Relaxed surfaces of Fe2O3 (Pbcn)

Miller indices refer to the conventional cell with roughly a = 7.5 Å, b = 5.2 Å, c = 5.3 Å. A slab's termination, or an adsorbate's site, needn't be the most stable one. Unless it was free, the lattice is the bulk crystal's, which may come from another functional.

A (100) slab with OH added as an adsorbate (8 Fe, 1 H and 13 O atoms, net moment 1 μB), relaxed in r2SCAN with the first 10 atoms held:
22
Lattice="5.0209 0 0 0 5.2143 0 0 0 20.1403" pbc="T T F"
O 2.042 0.693 5.876
O 2.978 3.301 5.876
Fe 1.44 2.404 6.289
Fe 3.581 5.012 6.289
O 4.758 1.235 6.861
O 0.262 3.842 6.86
Fe 1.157 0.074 7.744
Fe 3.864 2.682 7.744
O 2.02 2.111 8.182
O 3.001 4.718 8.183
O 0.502 4.706 9.434
O 4.505 2.077 9.529
Fe 3.706 0.079 9.866
Fe 1.34 2.642 9.912
O 2.244 1.166 10.712
O 2.847 3.789 10.74
Fe 1.11 4.993 11.34
Fe 3.905 2.395 11.459
O 0.533 3.294 11.643
O 4.568 0.718 11.742
O 3.268 2.587 13.106
H 3.691 1.919 13.662

A (100) slab (8 Fe and 12 O atoms), relaxed in r2SCAN with the first 10 atoms held:
20
Lattice="5.0209 0 0 0 5.2143 0 0 0 20.1403" pbc="T T F"
O 2.042 0.693 5.876
O 2.978 3.301 5.876
Fe 1.44 2.404 6.289
Fe 3.581 5.012 6.289
O 4.758 1.235 6.861
O 0.262 3.842 6.86
Fe 1.157 0.074 7.744
Fe 3.864 2.682 7.744
O 2.02 2.111 8.182
O 3.001 4.718 8.183
O 4.531 2.108 9.457
O 0.491 4.716 9.457
Fe 3.668 0.074 9.893
Fe 1.355 2.681 9.895
O 2.251 1.232 10.777
O 2.776 3.839 10.776
Fe 3.951 2.402 11.35
Fe 1.072 5.01 11.352
O 4.556 0.694 11.767
O 0.469 3.3 11.762

A (100) slab with H added as an adsorbate (8 Fe, 1 H and 12 O atoms, net moment 1 μB), relaxed in r2SCAN+U with the first 6 atoms held:
21
Lattice="5.0699 0 0 0 5.2414 0 0 0 20.1347" pbc="T T F"
O 4.592 1.944 5.895
O 0.48 4.565 5.893
Fe 3.963 0.2 6.277
Fe 1.108 2.823 6.277
O 2.279 1.364 6.849
O 2.792 3.984 6.853
Fe 1.352 5.142 7.725
Fe 3.727 2.53 7.761
O 4.564 0.513 8.149
O 0.509 3.145 8.192
O 2.041 0.489 9.483
O 3.03 3.191 9.473
Fe 3.885 5.055 9.795
Fe 1.229 2.546 9.95
O 4.784 1.261 10.746
O 0.207 3.96 10.836
Fe 1.324 0.249 11.341
Fe 3.698 2.764 11.512
O 1.976 1.954 11.766
O 2.858 4.579 12.147
H 3.403 0.007 12.572

A (100) slab with H added as an adsorbate (8 Fe, 1 H and 12 O atoms, net moment 1 μB), relaxed in r2SCAN+U with the first 6 atoms held:
21
Lattice="5.0699 0 0 0 5.2414 0 0 0 20.1347" pbc="T T F"
O 4.592 1.944 5.895
O 0.48 4.565 5.893
Fe 3.963 0.2 6.277
Fe 1.108 2.823 6.277
O 2.279 1.364 6.849
O 2.792 3.984 6.853
Fe 3.743 2.516 7.73
Fe 1.326 5.145 7.714
O 4.564 0.574 8.14
O 0.519 3.17 8.214
O 1.922 0.444 9.487
O 3.085 2.966 9.493
Fe 1.261 2.355 9.772
Fe 3.883 5.176 9.887
O 5 1.305 10.847
Fe 1.582 0.194 11.447
Fe 3.751 2.735 11.385
O 0.619 3.683 11.377
O 3.194 4.498 11.663
H 1.187 3.039 11.915
O 2.254 1.852 12.033

A (100) slab with H added as an adsorbate (8 Fe, 1 H and 12 O atoms, net moment 1 μB), relaxed in r2SCAN+U with the first 6 atoms held:
21
Lattice="5.0699 0 0 0 5.2414 0 0 0 20.1347" pbc="T T F"
O 4.592 1.944 5.895
O 0.48 4.565 5.893
Fe 3.963 0.2 6.277
Fe 1.108 2.823 6.277
O 2.279 1.364 6.849
O 2.792 3.984 6.853
Fe 3.761 2.526 7.72
Fe 1.311 5.138 7.711
O 4.528 0.526 8.176
O 0.541 3.207 8.166
O 1.953 0.394 9.497
O 3.249 3.079 9.505
Fe 1.203 2.38 9.806
Fe 3.743 5.078 9.856
O 4.847 1.135 10.84
Fe 3.713 2.682 11.41
Fe 1.434 0.136 11.475
O 0.461 3.632 11.601
O 3.065 4.453 11.648
O 2.17 1.799 11.972
H 1.129 2.98 11.991

A (100) slab with H added as an adsorbate (8 Fe, 1 H and 12 O atoms, net moment 1 μB), relaxed in r2SCAN+U with the first 6 atoms held:
21
Lattice="5.0699 0 0 0 5.2414 0 0 0 20.1347" pbc="T T F"
O 4.592 1.944 5.895
O 0.48 4.565 5.893
Fe 3.963 0.2 6.277
Fe 1.108 2.823 6.277
O 2.279 1.364 6.849
O 2.792 3.984 6.853
Fe 3.727 2.534 7.741
Fe 1.344 5.138 7.741
O 4.558 0.529 8.154
O 0.508 3.127 8.19
O 2.026 0.524 9.437
O 3.026 3.197 9.516
Fe 3.841 5.115 9.8
Fe 1.182 2.432 9.953
O 4.718 1.268 10.795
O 0.193 3.915 10.801
Fe 3.661 2.757 11.365
Fe 1.385 0.105 11.464
O 2.047 1.905 11.727
O 3.029 4.409 12.282
H 3.684 5.057 12.56

A (100) slab with H added as an adsorbate (8 Fe, 1 H and 12 O atoms, net moment 1 μB), relaxed in r2SCAN+U with the first 6 atoms held:
21
Lattice="5.0699 0 0 0 5.2414 0 0 0 20.1347" pbc="T T F"
O 4.592 1.944 5.895
O 0.48 4.565 5.893
Fe 3.963 0.2 6.277
Fe 1.108 2.823 6.277
O 2.279 1.364 6.849
O 2.792 3.984 6.853
Fe 3.752 2.529 7.72
Fe 1.338 5.127 7.727
O 4.557 0.54 8.172
O 0.498 3.208 8.152
O 2.011 0.357 9.519
O 3.114 3.092 9.493
Fe 3.877 5.015 9.767
Fe 1.19 2.505 9.946
O 4.667 1.149 10.925
O 0.099 3.885 10.923
Fe 3.583 2.666 11.349
Fe 1.28 0.139 11.355
O 2.04 1.762 11.833
O 2.783 4.355 12.163
H 3.41 5.018 12.473

A (100) slab with H added as an adsorbate (8 Fe, 1 H and 12 O atoms, net moment 1 μB), relaxed in r2SCAN+U with the first 6 atoms held:
21
Lattice="5.0699 0 0 0 5.2414 0 0 0 20.1347" pbc="T T F"
O 4.592 1.944 5.895
O 0.48 4.565 5.893
Fe 3.963 0.2 6.277
Fe 1.108 2.823 6.277
O 2.279 1.364 6.849
O 2.792 3.984 6.853
Fe 3.744 2.506 7.729
Fe 1.312 5.149 7.708
O 4.559 0.598 8.125
O 0.524 3.144 8.205
O 1.926 0.446 9.468
O 3.055 3.075 9.543
Fe 3.859 5.019 9.802
Fe 1.202 2.413 9.899
O 4.838 1.183 10.887
O 0.297 3.794 10.945
Fe 1.399 0.094 11.319
Fe 3.71 2.653 11.361
O 2.166 1.741 11.801
O 2.928 4.341 12.163
H 3.54 5.003 12.501

A (100) slab (8 Fe and 12 O atoms), relaxed in r2SCAN+U with the first 6 atoms held:
20
Lattice="5.0699 0 0 0 5.2414 0 0 0 20.1347" pbc="T T F"
O 4.592 1.944 5.895
O 0.48 4.565 5.893
Fe 3.963 0.2 6.277
Fe 1.108 2.823 6.277
O 2.279 1.364 6.849
O 2.792 3.984 6.853
Fe 3.734 2.526 7.73
Fe 1.337 5.149 7.729
O 4.551 0.521 8.175
O 0.52 3.14 8.175
O 2.016 0.52 9.461
O 3.054 3.14 9.462
Fe 1.199 2.526 9.907
Fe 3.871 5.146 9.907
O 4.815 1.362 10.787
O 0.255 3.982 10.786
Fe 1.428 0.198 11.356
Fe 3.643 2.819 11.357
O 2.057 1.942 11.741
O 3.013 4.561 11.742
